Relaxed point defects in ZnSnBiSb (R3m)

Each is one defect in a periodic cell, named by the atoms that it adds and removes. Nearby atoms may have rearranged, and its site needn't be the most stable one. Unless it was free, the lattice is the bulk crystal's, which may come from another functional.

One Zn vacancy (Bi12Sb12Sn12Zn11), relaxed in r2SCAN+rVV10:
47
Lattice="-11.3158 1.3066 7.3242 2.2632 1.3066 -14.6483 -4.5263 -10.4531 7.3242" pbc="T T T"
Sn 0.009 0.005 -11.315
Sb -2.247 -1.298 -10.025
Zn -4.415 -5.282 -7.282
Zn -2.235 -1.29 -7.313
Zn -6.782 -1.182 -7.282
Bi -2.3 -6.942 -6.843
Bi -4.521 -2.61 -6.82
Bi -7.161 1.479 -6.843
Sn -2.268 -6.532 -3.975
Sn -6.791 1.302 -3.975
Sn -6.794 -6.544 -3.933
Sn -9.065 -2.612 -3.933
Sn -4.509 -2.604 -3.93
Sb -9.072 -7.837 -2.678
Sb -4.52 -7.843 -2.699
Sb -11.323 -3.938 -2.678
Sb -6.79 -3.92 -2.707
Sb -2.256 -3.917 -2.686
Sb -9.053 0.007 -2.699
Sb -4.52 0.005 -2.686
Sb -0.01 -0.006 -2.534
Zn -9.238 -7.912 0.043
Zn -4.569 -7.794 0.003
Zn -11.471 -4.045 0.043
Zn -6.799 -3.925 0.001
Zn -2.217 -3.727 0.034
Zn -9.034 -0.06 0.003
Zn -4.337 -0.057 0.034
Bi -6.856 -9.108 0.528
Bi -9.082 -5.244 0.506
Bi -4.462 -5.151 0.52
Bi -11.315 -1.383 0.528
Bi -6.692 -1.289 0.52
Bi -1.835 -1.059 0.461
Sn -6.749 -9.175 3.414
Sn -9.06 -5.231 3.397
Sn -4.529 -5.231 3.405
Sn -11.32 -1.257 3.414
Sn -6.794 -1.307 3.405
Sb -11.332 -6.543 4.624
Sb -6.793 -6.546 4.642
Sb -9.065 -2.61 4.642
Zn -11.35 -6.553 7.328
Bi -9.028 -7.839 7.825
Bi -11.303 -3.899 7.825
Bi -13.624 -7.866 7.852
Sn -13.636 -7.873 10.741

One interstitial H atom (Bi8HSb8Sn8Zn8), relaxed in r2SCAN+rVV10 with the lattice free:
33
Lattice="4.5388 -7.8551 -0.0179 -0.0343 -15.7301 -0.0321 -0.051 -26.2463 -14.7466" pbc="T T T"
Bi 1.979 -43.408 -14.194
Bi -0.053 -39.211 -14.211
Bi 0.058 -31.785 -14.213
H 2.795 -36.883 -14.113
Bi 2.188 -35.082 -14.109
Sn 4.447 -39.359 -11.344
Sn 2.196 -27.546 -11.281
Sn -0.047 -23.599 -11.287
Sn 2.173 -35.339 -11.2
Sb 4.459 -36.731 -10.106
Sb 2.212 -24.924 -10.059
Sb 2.201 -32.711 -10.037
Sb 4.467 -28.844 -10.046
Zn 4.465 -21.027 -7.361
Zn 4.47 -28.805 -7.331
Zn 2.207 -24.93 -7.34
Zn 2.275 -17.02 -7.295
Bi 4.484 -34.128 -6.929
Bi 2.204 -30.131 -6.872
Bi 2.184 -22.308 -6.875
Bi -0.019 -18.324 -6.882
Sn 2.228 -22.301 -3.991
Sn 4.495 -18.375 -4.012
Sn -0.018 -18.349 -3.998
Sn 2.227 -14.416 -3.96
Sb 4.499 -23.594 -2.75
Sb 2.232 -19.683 -2.765
Sb 4.509 -15.756 -2.791
Sb 2.269 -11.775 -2.777
Zn 4.271 -15.998 -0.144
Zn 2.409 -12.103 -0.148
Zn 2.209 -4.007 -0.054
Zn 0.012 -15.546 -0.048
